Relaxed crystal structures

Ce2Co15Ni2 (R-3m), relaxed in r2SCAN:
{"group": "R-3m", "cell": {"a": 8.324, "c": 12.128}, "sites": [["Ce", "6c", 0, 0, 0.3353], ["Co", "9d", 0.5, 0, 0.5], ["Co", "18f", 0.2821, 0, 0], ["Co", "18h", 0.1673, 0.8327, 0.1746], ["Ni", "6c", 0, 0, 0.0994]]}

HoCo4Ni (P-6m2), relaxed in r2SCAN:
{"group": "P-6m2", "cell": {"a": 4.885, "c": 3.926}, "sites": [["Ho", "1a", 0, 0, 0], ["Co", "1c", "1/3", "2/3", 0], ["Co", "3k", 0.5005, 0.4995, 0.5], ["Ni", "1e", "2/3", "1/3", 0]]}

Ho2Co15Ni2 (R-3m), relaxed in r2SCAN:
{"group": "R-3m", "cell": {"a": 8.26, "c": 12.028}, "sites": [["Ho", "6c", 0, 0, 0.3375], ["Co", "9d", 0.5, 0, 0.5], ["Co", "18f", 0.2885, 0, 0], ["Co", "18h", 0.1666, 0.8334, 0.1781], ["Ni", "6c", 0, 0, 0.0989]]}

CoNi (R-3m), relaxed in r2SCAN:
{"group": "R-3m", "cell": {"a": 2.452, "c": 12.21}, "sites": [["Co", "3a", 0, 0, 0], ["Ni", "3b", 0, 0, 0.5]]}
